Relaxed structures: Pm-3n Cr3Si(111) on Pmn21 TaIrTe4(001)

4 cells of Cr3Si(111) on 3 of TaIrTe4(001), with [1-21] along [100]; the film is strained by +4.7% and −0.7% in the plane and −0.9% along its normal. The learned potential PET-MAD placed the film on the substrate, for up to three pairs of terminations. DFT then relaxed up to 6 Å on each side of the interface, with the rest of the substrate held and the rest of the film rigid, and the same atoms of each slab alone.

The interface (108 Cr, 12 Ir, 36 Si, 12 Ta and 48 Te atoms), relaxed in r2SCAN+rVV10:
216
Lattice="11.4514 0 0 0 12.5387 0 0 0 35.84" pbc="T T F"
Te 1.91 2.228 6.551
Te 5.727 2.228 6.551
Te 9.544 2.228 6.551
Te 1.906 8.669 6.567
Te 5.724 8.669 6.567
Te 9.541 8.669 6.567
Te 0.002 5.413 7.009
Te 3.819 5.413 7.009
Te 7.636 5.413 7.009
Te 0.001 11.709 7.131
Te 3.818 11.709 7.131
Te 7.635 11.709 7.131
Ta 0.003 2.85 8.435
Ta 3.82 2.85 8.435
Ta 7.637 2.85 8.435
Ir 3.815 9.336 8.387
Ir 7.632 9.336 8.387
Ir 11.449 9.336 8.387
Ir 1.91 0.409 8.536
Ir 5.727 0.409 8.536
Ir 9.544 0.409 8.536
Ta 1.914 6.895 8.537
Ta 5.731 6.895 8.537
Ta 9.549 6.895 8.537
Te 1.906 10.568 9.757
Te 5.723 10.568 9.757
Te 9.54 10.568 9.757
Te 1.91 4.335 9.94
Te 5.727 4.335 9.94
Te 9.544 4.335 9.94
Te 0.002 1.037 10.364
Te 3.819 1.037 10.364
Te 7.636 1.037 10.364
Te 0.005 7.537 10.414
Te 3.822 7.537 10.414
Te 7.639 7.537 10.414
Te 7.653 9.967 13.162
Te 3.856 10.114 13.209
Te 11.409 10.145 13.235
Te 3.927 3.608 13.412
Te 11.315 3.626 13.409
Te 1.943 6.954 13.435
Te 7.622 3.581 13.624
Te 1.902 0.56 13.871
Te 9.555 6.844 13.862
Te 5.733 6.892 13.886
Te 9.456 0.646 14.031
Te 5.757 0.623 14.067
Ir 1.901 2.98 14.994
Ta 1.888 9.369 15.02
Ta 5.755 9.482 15.119
Ta 0.385 5.577 15.182
Ta 3.524 5.566 15.191
Ta 9.527 9.449 15.15
Ir 7.623 11.569 15.179
Ir 3.769 11.781 15.222
Ir 11.449 11.868 15.252
Ir 5.701 3.027 15.403
Ir 9.546 3.012 15.401
Ta 7.588 5.486 15.471
Te 0.063 1.772 16.628
Te 3.683 1.856 16.658
Te 0.045 8.032 16.66
Te 3.785 8.151 16.739
Te 7.692 8.088 16.857
Te 7.691 1.903 16.992
Te 9.73 5.152 17.127
Te 1.933 11.103 17.097
Te 5.572 11.334 17.106
Te 9.558 11.419 17.061
Te 1.971 4.679 17.205
Te 5.429 5.013 17.182
Cr 0.379 0.043 18.547
Cr 0.322 6.21 18.547
Cr 1.827 8.793 18.493
Cr 7.549 12.154 18.523
Cr 3.41 0.099 18.559
Cr 1.864 2.441 18.564
Cr 7.557 5.674 18.562
Cr 3.45 6.371 18.608
Cr 6.13 9.306 18.607
Cr 6.213 3.123 18.747
Cr 9.178 3.207 18.708
Cr 9.149 9.443 18.679
Si 5.62 0.877 19.298
Si 0.016 3.947 19.326
Si 5.688 7.105 19.324
Si 0.011 10.257 19.273
Cr 10.908 7.883 19.732
Cr 8.101 1.634 19.818
Cr 10.912 1.594 19.757
Cr 3.706 2.45 19.785
Cr 5.217 4.721 19.844
Cr 2.409 4.822 19.845
Cr 9.474 5.58 19.815
Cr 8.085 7.917 19.814
Cr 3.723 8.708 19.763
Cr 5.232 10.979 19.779
Cr 2.433 11.078 19.809
Cr 9.491 11.818 19.79
Si 1.852 0.852 20.414
Si 1.835 7.148 20.385
Si 7.584 10.29 20.394
Si 7.616 4.022 20.474
Cr 4.24 0.089 21.108
Cr 7.109 0.07 21.11
Cr 5.706 2.44 21.111
Cr 1.392 3.199 21.131
Cr 9.954 3.227 21.114
Cr 11.42 5.574 21.116
Cr 7.111 6.342 21.134
Cr 4.219 6.366 21.122
Cr 5.69 8.711 21.107
Cr 1.385 9.471 21.099
Cr 9.967 9.487 21.098
Cr 11.412 11.83 21.1
Si 9.504 0.853 21.697
Si 3.775 3.986 21.72
Si 9.507 7.134 21.695
Si 3.782 10.252 21.691
Cr 0.429 7.904 22.347
Cr 9.01 11.029 22.347
Cr 0.428 1.623 22.358
Cr 3.289 1.627 22.359
Cr 7.583 2.411 22.373
Cr 6.143 4.772 22.377
Cr 9.027 4.776 22.385
Cr 1.862 5.561 22.354
Cr 3.276 7.903 22.353
Cr 7.583 8.693 22.35
Cr 6.148 11.035 22.354
Cr 1.865 11.816 22.351
Si 5.667 0.856 23.033
Si 11.403 3.988 23.033
Si 5.665 7.135 23.034
Si 11.397 10.258 23.027
Cr 8.063 0.074 23.63
Cr 10.915 0.08 23.633
Cr 9.486 2.416 23.643
Cr 2.339 3.209 23.64
Cr 3.752 5.556 23.645
Cr 8.065 6.35 23.641
Cr 10.919 6.357 23.635
Cr 9.48 8.688 23.636
Cr 2.336 9.483 23.631
Cr 5.188 9.496 23.642
Cr 3.751 11.821 23.633
Cr 5.189 3.223 23.651
Si 1.85 0.855 24.27
Si 7.575 3.99 24.27
Si 1.85 7.125 24.27
Si 7.575 10.26 24.27
Cr 4.205 1.626 24.928
Cr 7.101 1.657 24.927
Cr 11.401 2.4 24.923
Cr 1.375 4.792 24.927
Cr 9.931 4.761 24.928
Cr 5.675 5.534 24.923
Cr 4.205 7.895 24.928
Cr 7.101 7.926 24.927
Cr 11.401 8.669 24.923
Cr 9.931 11.03 24.928
Cr 1.375 11.061 24.927
Cr 5.675 11.804 24.923
Si 9.476 0.855 25.591
Si 3.751 3.99 25.591
Si 9.476 7.124 25.591
Si 3.751 10.259 25.591
Cr 0.43 0.075 26.177
Cr 3.28 0.099 26.183
Cr 1.829 2.42 26.179
Cr 6.155 3.21 26.177
Cr 9.006 3.233 26.183
Cr 7.555 5.554 26.179
Cr 0.43 6.345 26.177
Cr 3.28 6.368 26.183
Cr 1.829 8.689 26.179
Cr 6.155 9.479 26.177
Cr 9.006 9.503 26.183
Cr 7.555 11.824 26.179
Si 5.663 0.86 26.754
Si 11.389 3.994 26.754
Si 5.663 7.129 26.754
Si 11.389 10.264 26.754
Cr 3.851 2.402 27.527
Cr 9.577 5.536 27.527
Cr 3.851 8.671 27.527
Cr 9.577 11.806 27.527
Cr 7.967 1.543 27.561
Cr 10.863 1.737 27.551
Cr 2.241 4.678 27.561
Cr 5.138 4.872 27.551
Cr 7.967 7.812 27.561
Cr 10.863 8.007 27.551
Cr 2.241 10.947 27.561
Cr 5.138 11.141 27.551
Si 1.836 0.853 28.055
Si 7.562 3.988 28.055
Si 1.836 7.123 28.055
Si 7.562 10.257 28.055
Cr 4.239 0.103 28.61
Cr 7.097 0.122 28.634
Cr 5.63 2.439 28.611
Cr 9.964 3.238 28.61
Cr 1.372 3.257 28.634
Cr 11.355 5.574 28.611
Cr 4.239 6.373 28.61
Cr 7.097 6.391 28.634
Cr 5.63 8.709 28.611
Cr 1.372 9.526 28.634
Cr 9.964 9.508 28.61
Cr 11.355 11.843 28.611
Si 9.478 0.852 29.387
Si 3.752 3.987 29.387
Si 9.478 7.122 29.387
Si 3.752 10.257 29.387

The strained slab of Pm-3n Cr3Si(111) alone (108 Cr and 36 Si atoms), relaxed in r2SCAN+rVV10:
144
Lattice="11.4514 0 0 0 12.5387 0 0 0 24" pbc="T T F"
Cr 0.521 0.026 6.664
Cr 3.323 0.11 6.675
Cr 1.828 2.399 6.689
Cr 6.246 3.16 6.665
Cr 9.048 3.244 6.675
Cr 7.554 5.534 6.689
Cr 0.521 6.295 6.665
Cr 3.323 6.379 6.675
Cr 1.828 8.667 6.689
Cr 6.247 9.43 6.664
Cr 9.049 9.515 6.675
Cr 7.554 11.803 6.688
Si 5.668 0.821 7.074
Si 11.393 3.956 7.074
Si 5.668 7.091 7.074
Si 11.394 10.225 7.074
Cr 11.015 1.499 7.648
Cr 3.653 2.388 7.648
Cr 5.289 4.634 7.648
Cr 9.379 5.523 7.648
Cr 11.015 7.769 7.648
Cr 3.653 8.658 7.648
Cr 5.29 10.904 7.648
Cr 9.379 11.793 7.648
Cr 8.114 1.712 7.652
Cr 2.387 4.846 7.652
Cr 8.113 7.982 7.652
Cr 2.388 11.116 7.652
Si 1.873 0.826 8.509
Si 7.599 3.96 8.509
Si 1.873 7.095 8.509
Si 7.599 10.231 8.509
Cr 4.264 0.062 9.032
Cr 7.076 0.058 9.026
Cr 5.686 2.372 9.034
Cr 1.351 3.193 9.025
Cr 9.991 3.196 9.032
Cr 11.412 5.507 9.034
Cr 4.265 6.331 9.032
Cr 7.077 6.327 9.024
Cr 5.687 8.642 9.034
Cr 1.351 9.462 9.025
Cr 9.99 9.466 9.032
Cr 11.412 11.776 9.034
Si 9.49 0.827 9.596
Si 3.765 3.962 9.597
Si 9.49 7.097 9.596
Si 3.765 10.232 9.596
Cr 0.407 1.629 10.297
Cr 3.323 1.605 10.303
Cr 7.561 2.363 10.311
Cr 9.048 4.74 10.303
Cr 6.133 4.764 10.297
Cr 1.836 5.498 10.311
Cr 0.406 7.898 10.297
Cr 3.322 7.875 10.303
Cr 7.562 8.633 10.31
Cr 6.132 11.033 10.297
Cr 9.049 11.01 10.303
Cr 1.836 11.767 10.31
Si 5.668 0.827 10.974
Si 11.393 3.962 10.973
Si 5.668 7.096 10.973
Si 11.393 10.231 10.973
Cr 8.069 0.056 11.567
Cr 10.902 0.06 11.568
Cr 9.485 2.377 11.568
Cr 2.344 3.191 11.567
Cr 5.176 3.194 11.568
Cr 3.759 5.512 11.568
Cr 8.069 6.326 11.567
Cr 10.901 6.329 11.568
Cr 9.485 8.647 11.568
Cr 2.344 9.461 11.567
Cr 5.176 9.463 11.567
Cr 3.76 11.781 11.568
Si 1.851 0.826 12.204
Si 7.577 3.961 12.204
Si 1.851 7.096 12.204
Si 7.577 10.23 12.204
Cr 4.206 1.597 12.863
Cr 7.102 1.628 12.862
Cr 11.402 2.37 12.857
Cr 9.932 4.731 12.863
Cr 1.376 4.762 12.862
Cr 5.676 5.505 12.857
Cr 4.206 7.866 12.863
Cr 7.102 7.897 12.862
Cr 11.402 8.64 12.857
Cr 1.376 11.032 12.862
Cr 9.932 11.001 12.863
Cr 5.676 11.774 12.857
Si 9.478 0.826 13.525
Si 3.752 3.96 13.525
Si 9.478 7.095 13.525
Si 3.752 10.23 13.525
Cr 0.431 0.046 14.112
Cr 3.281 0.07 14.118
Cr 1.83 2.391 14.113
Cr 6.157 3.181 14.112
Cr 9.007 3.204 14.118
Cr 7.556 5.525 14.113
Cr 0.431 6.316 14.112
Cr 3.281 6.339 14.118
Cr 1.83 8.66 14.113
Cr 6.157 9.45 14.112
Cr 9.007 9.473 14.118
Cr 7.556 11.795 14.113
Si 5.665 0.831 14.688
Si 11.39 3.965 14.688
Si 5.665 7.1 14.688
Si 11.39 10.235 14.688
Cr 7.968 1.514 15.495
Cr 10.865 1.708 15.486
Cr 3.853 2.372 15.461
Cr 2.242 4.649 15.495
Cr 5.139 4.843 15.486
Cr 9.578 5.507 15.461
Cr 7.968 7.783 15.495
Cr 10.865 7.977 15.486
Cr 3.853 8.642 15.461
Cr 2.242 10.918 15.495
Cr 5.139 11.112 15.486
Cr 9.578 11.776 15.461
Si 1.837 0.824 15.989
Si 7.563 3.959 15.989
Si 1.837 7.093 15.989
Si 7.563 10.228 15.989
Cr 4.24 0.074 16.544
Cr 5.631 2.41 16.545
Cr 9.966 3.209 16.544
Cr 11.357 5.545 16.545
Cr 4.24 6.344 16.544
Cr 5.631 8.679 16.545
Cr 9.966 9.478 16.544
Cr 11.357 11.814 16.545
Cr 7.099 0.093 16.569
Cr 1.373 3.228 16.569
Cr 7.099 6.362 16.569
Cr 1.373 9.497 16.569
Si 9.479 0.823 17.321
Si 3.754 3.958 17.321
Si 9.479 7.093 17.321
Si 3.754 10.227 17.321

The interface (108 Cr, 12 Ir, 36 Si, 12 Ta and 48 Te atoms), relaxed in r2SCAN+rVV10:
216
Lattice="11.4514 0 0 0 12.5387 0 0 0 36" pbc="T T F"
Te 1.91 2.228 6.579
Te 5.727 2.228 6.579
Te 9.544 2.228 6.579
Te 1.906 8.669 6.595
Te 5.724 8.669 6.595
Te 9.541 8.669 6.595
Te 0.002 5.413 7.037
Te 3.819 5.413 7.037
Te 7.636 5.413 7.037
Te 0.001 11.709 7.159
Te 3.818 11.709 7.159
Te 7.635 11.709 7.159
Ir 3.815 9.336 8.416
Ir 7.632 9.336 8.416
Ir 11.449 9.336 8.416
Ta 0.003 2.85 8.464
Ta 3.82 2.85 8.464
Ta 7.637 2.85 8.464
Ir 1.91 0.409 8.564
Ir 5.727 0.409 8.564
Ir 9.544 0.409 8.564
Ta 1.914 6.895 8.565
Ta 5.731 6.895 8.565
Ta 9.549 6.895 8.565
Te 1.906 10.568 9.785
Te 5.723 10.568 9.785
Te 9.54 10.568 9.785
Te 1.91 4.335 9.969
Te 5.727 4.335 9.969
Te 9.544 4.335 9.969
Te 0.002 1.037 10.393
Te 3.819 1.037 10.393
Te 7.636 1.037 10.393
Te 0.005 7.537 10.442
Te 3.822 7.537 10.442
Te 7.639 7.537 10.442
Te 3.824 10.224 13.24
Te 7.611 10.214 13.236
Te 11.432 10.21 13.256
Te 3.815 3.572 13.408
Te 7.619 3.596 13.397
Te 11.427 3.583 13.407
Te 5.697 6.934 13.716
Te 1.909 6.962 13.678
Te 9.538 6.952 13.732
Te 1.897 0.634 13.928
Te 5.721 0.656 13.98
Te 9.52 0.655 13.978
Ta 1.923 9.449 15.07
Ta 5.721 9.473 15.092
Ta 9.491 9.48 15.083
Ir 1.889 2.966 15.222
Ta 0.063 5.529 15.196
Ta 3.725 5.499 15.218
Ta 7.623 5.505 15.22
Ir 5.729 3.015 15.268
Ir 9.515 3.014 15.259
Ir 0 11.94 15.302
Ir 3.796 11.947 15.316
Ir 7.615 11.922 15.33
Te 3.84 1.755 16.688
Te 7.593 1.774 16.721
Te 11.426 1.799 16.688
Te 3.836 8.028 16.71
Te 7.585 8.029 16.712
Te 11.429 8.078 16.708
Te 1.871 4.841 17.115
Te 5.665 5.026 17.07
Te 9.596 4.955 17.07
Te 1.854 11.148 17.078
Te 5.691 11.225 17.066
Te 9.578 11.204 17.073
Si 1.925 0.814 18.974
Si 7.653 3.869 19.043
Si 1.919 7.044 19.02
Si 7.67 10.176 19.029
Cr 7.215 1.512 19.527
Cr 4.288 1.591 19.502
Cr 11.433 2.275 19.537
Cr 7.211 7.768 19.526
Cr 4.314 7.851 19.49
Cr 11.423 8.563 19.51
Cr 10.02 4.728 19.609
Cr 5.687 5.407 19.625
Cr 1.496 10.878 19.62
Cr 10.023 11.034 19.601
Cr 5.713 11.696 19.58
Cr 1.504 4.615 19.652
Si 9.532 0.797 20.131
Si 3.825 3.896 20.138
Si 9.548 7.055 20.123
Si 3.831 10.165 20.11
Cr 3.417 0.054 20.681
Cr 1.823 2.386 20.729
Cr 6.227 3.017 20.73
Cr 9.148 3.164 20.741
Cr 7.552 5.515 20.731
Cr 0.475 6.17 20.732
Cr 3.424 6.319 20.711
Cr 1.814 8.656 20.716
Cr 6.222 9.281 20.692
Cr 9.148 9.434 20.725
Cr 7.557 11.794 20.744
Cr 0.48 12.447 20.702
Si 5.708 0.768 21.402
Si 11.439 3.89 21.432
Si 5.72 7.042 21.421
Si 11.439 10.163 21.425
Cr 10.952 1.55 22.049
Cr 8.104 7.793 22.047
Cr 10.949 7.825 22.047
Cr 3.838 8.607 22.039
Cr 2.382 10.93 22.044
Cr 5.215 10.957 22.036
Cr 9.563 11.746 22.047
Cr 8.098 1.521 22.057
Cr 3.834 2.336 22.051
Cr 2.381 4.663 22.055
Cr 5.22 4.687 22.054
Cr 9.557 5.48 22.056
Si 1.906 0.763 22.622
Si 7.627 3.905 22.637
Si 1.904 7.039 22.627
Si 7.623 10.169 22.628
Cr 5.71 2.341 23.314
Cr 1.436 3.125 23.315
Cr 10.004 3.111 23.312
Cr 11.43 5.484 23.321
Cr 4.279 6.251 23.31
Cr 7.157 6.264 23.319
Cr 5.706 8.617 23.313
Cr 1.438 9.399 23.311
Cr 10.004 9.386 23.313
Cr 11.434 11.755 23.318
Cr 4.283 12.518 23.301
Cr 7.154 12.531 23.314
Si 9.527 0.766 23.97
Si 3.805 3.9 23.969
Si 9.527 7.039 23.968
Si 3.805 10.172 23.963
Cr 0.458 1.547 24.589
Cr 3.327 1.547 24.593
Cr 7.618 2.325 24.591
Cr 6.184 4.682 24.589
Cr 9.053 4.682 24.593
Cr 1.892 5.46 24.591
Cr 0.458 7.817 24.589
Cr 3.327 7.816 24.593
Cr 7.618 8.595 24.591
Cr 6.184 10.951 24.589
Cr 9.053 10.951 24.593
Cr 1.892 11.73 24.591
Si 5.71 0.768 25.214
Si 11.436 3.903 25.214
Si 5.71 7.037 25.214
Si 11.436 10.172 25.214
Cr 9.531 2.368 25.85
Cr 3.805 5.503 25.85
Cr 9.531 8.638 25.85
Cr 3.805 11.773 25.85
Cr 2.332 3.122 25.855
Cr 5.246 3.102 25.857
Cr 10.972 6.237 25.857
Cr 8.057 6.256 25.855
Cr 2.332 9.391 25.855
Cr 5.246 9.372 25.857
Cr 8.057 12.526 25.855
Cr 10.972 12.506 25.857
Si 1.883 0.77 26.526
Si 7.608 3.905 26.526
Si 1.883 7.039 26.526
Si 7.608 10.174 26.526
Cr 4.291 1.539 27.139
Cr 7.123 1.535 27.149
Cr 11.411 2.346 27.14
Cr 1.397 4.669 27.149
Cr 10.017 4.674 27.139
Cr 5.686 5.481 27.14
Cr 4.291 7.808 27.139
Cr 7.123 7.804 27.149
Cr 11.411 8.615 27.14
Cr 1.397 10.939 27.149
Cr 10.017 10.943 27.139
Cr 5.686 11.75 27.14
Si 9.509 0.764 27.623
Si 3.784 3.898 27.623
Si 9.509 7.033 27.623
Si 3.784 10.168 27.623
Cr 0.358 0.106 28.492
Cr 2.018 2.335 28.492
Cr 8.976 3.007 28.488
Cr 6.083 3.24 28.492
Cr 7.743 5.47 28.492
Cr 3.251 6.142 28.488
Cr 0.358 6.375 28.492
Cr 2.018 8.604 28.492
Cr 8.976 9.277 28.488
Cr 6.083 9.51 28.492
Cr 7.743 11.739 28.492
Cr 3.251 12.412 28.488
Si 5.706 0.773 29.065
Si 11.432 3.908 29.065
Si 5.706 7.043 29.065
Si 11.432 10.178 29.065
Cr 8.12 1.487 29.485
Cr 10.869 1.517 29.495
Cr 3.793 2.359 29.483
Cr 2.394 4.621 29.485
Cr 5.143 4.652 29.495
Cr 9.519 5.494 29.483
Cr 8.12 7.756 29.485
Cr 10.869 7.786 29.495
Cr 3.793 8.629 29.483
Cr 2.394 10.891 29.485
Cr 5.143 10.921 29.495
Cr 9.519 11.763 29.483

The strained slab of Pm-3n Cr3Si(111) alone (108 Cr and 36 Si atoms), relaxed in r2SCAN+rVV10:
144
Lattice="11.4514 0 0 0 12.5387 0 0 0 24" pbc="T T F"
Si 1.911 0.762 6.703
Si 7.637 3.897 6.703
Si 1.911 7.032 6.703
Si 7.637 10.166 6.703
Cr 7.156 1.476 7.442
Cr 4.321 1.558 7.43
Cr 11.409 2.305 7.449
Cr 1.43 4.611 7.442
Cr 10.047 4.693 7.43
Cr 5.684 5.44 7.449
Cr 7.156 7.746 7.442
Cr 4.321 7.827 7.43
Cr 11.409 8.575 7.449
Cr 1.43 10.88 7.442
Cr 10.047 10.962 7.43
Cr 5.684 11.71 7.449
Si 9.522 0.76 7.981
Si 3.796 3.895 7.981
Si 9.522 7.03 7.981
Si 3.796 10.164 7.981
Cr 3.397 0.056 8.507
Cr 1.777 2.348 8.522
Cr 6.229 3 8.506
Cr 9.123 3.191 8.507
Cr 7.502 5.483 8.522
Cr 0.503 6.135 8.506
Cr 3.398 6.326 8.507
Cr 1.777 8.618 8.522
Cr 6.229 9.27 8.506
Cr 9.123 9.46 8.507
Cr 7.502 11.753 8.522
Cr 0.503 12.404 8.506
Si 5.701 0.754 9.284
Si 11.426 3.889 9.284
Si 5.701 7.023 9.284
Si 11.426 10.158 9.284
Cr 8.09 1.514 9.878
Cr 10.937 1.536 9.871
Cr 3.816 2.327 9.875
Cr 2.364 4.648 9.878
Cr 5.211 4.671 9.871
Cr 9.541 5.462 9.875
Cr 8.09 7.783 9.878
Cr 10.937 7.806 9.871
Cr 3.815 8.597 9.875
Cr 2.364 10.918 9.878
Cr 5.211 10.941 9.871
Cr 9.541 11.731 9.875
Si 1.888 0.754 10.452
Si 7.614 3.888 10.452
Si 1.888 7.023 10.452
Si 7.614 10.158 10.452
Cr 5.689 2.344 11.135
Cr 1.426 3.11 11.132
Cr 9.982 3.092 11.126
Cr 11.415 5.479 11.135
Cr 4.256 6.227 11.126
Cr 7.152 6.245 11.132
Cr 5.689 8.614 11.135
Cr 1.426 9.38 11.132
Cr 9.982 9.361 11.126
Cr 11.415 11.749 11.135
Cr 4.256 12.496 11.126
Cr 7.152 12.514 11.132
Si 9.512 0.753 11.799
Si 3.786 3.887 11.799
Si 9.512 7.022 11.799
Si 3.786 10.157 11.799
Cr 0.442 1.533 12.414
Cr 3.311 1.533 12.418
Cr 7.602 2.311 12.416
Cr 6.168 4.668 12.414
Cr 9.037 4.667 12.418
Cr 1.876 5.446 12.416
Cr 0.442 7.802 12.414
Cr 3.311 7.802 12.418
Cr 7.602 8.581 12.416
Cr 6.168 10.937 12.414
Cr 9.037 10.937 12.418
Cr 1.876 11.715 12.416
Si 5.694 0.754 13.04
Si 11.42 3.888 13.04
Si 5.694 7.023 13.04
Si 11.42 10.158 13.04
Cr 9.515 2.354 13.675
Cr 2.316 3.107 13.68
Cr 5.23 3.088 13.683
Cr 3.79 5.489 13.675
Cr 8.041 6.242 13.68
Cr 10.956 6.223 13.683
Cr 9.515 8.623 13.675
Cr 2.316 9.377 13.68
Cr 5.23 9.357 13.683
Cr 3.79 11.758 13.675
Cr 8.041 12.511 13.68
Cr 10.956 12.492 13.683
Si 1.867 0.756 14.351
Si 7.592 3.89 14.351
Si 1.867 7.025 14.351
Si 7.592 10.16 14.351
Cr 4.275 1.524 14.965
Cr 7.107 1.52 14.975
Cr 11.395 2.332 14.965
Cr 1.381 4.655 14.975
Cr 10.001 4.659 14.965
Cr 5.67 5.466 14.965
Cr 4.275 7.794 14.965
Cr 7.107 7.79 14.975
Cr 11.395 8.601 14.965
Cr 1.381 10.925 14.975
Cr 10.001 10.928 14.965
Cr 5.67 11.736 14.965
Si 9.494 0.749 15.448
Si 3.768 3.884 15.448
Si 9.494 7.019 15.448
Si 3.768 10.153 15.448
Cr 0.342 0.091 16.318
Cr 2.002 2.321 16.317
Cr 8.961 2.993 16.313
Cr 6.067 3.226 16.318
Cr 7.728 5.455 16.317
Cr 3.235 6.128 16.313
Cr 0.342 6.361 16.318
Cr 2.002 8.59 16.317
Cr 8.961 9.262 16.313
Cr 6.067 9.495 16.318
Cr 7.728 11.725 16.317
Cr 3.235 12.397 16.313
Si 5.69 0.759 16.89
Si 11.416 3.894 16.89
Si 5.69 7.028 16.89
Si 11.416 10.163 16.89
Cr 8.104 1.472 17.31
Cr 10.853 1.503 17.32
Cr 3.777 2.345 17.308
Cr 2.379 4.607 17.31
Cr 5.127 4.637 17.32
Cr 9.503 5.479 17.308
Cr 8.104 7.742 17.31
Cr 10.853 7.772 17.32
Cr 3.777 8.614 17.308
Cr 2.379 10.877 17.31
Cr 5.127 10.907 17.32
Cr 9.503 11.749 17.308
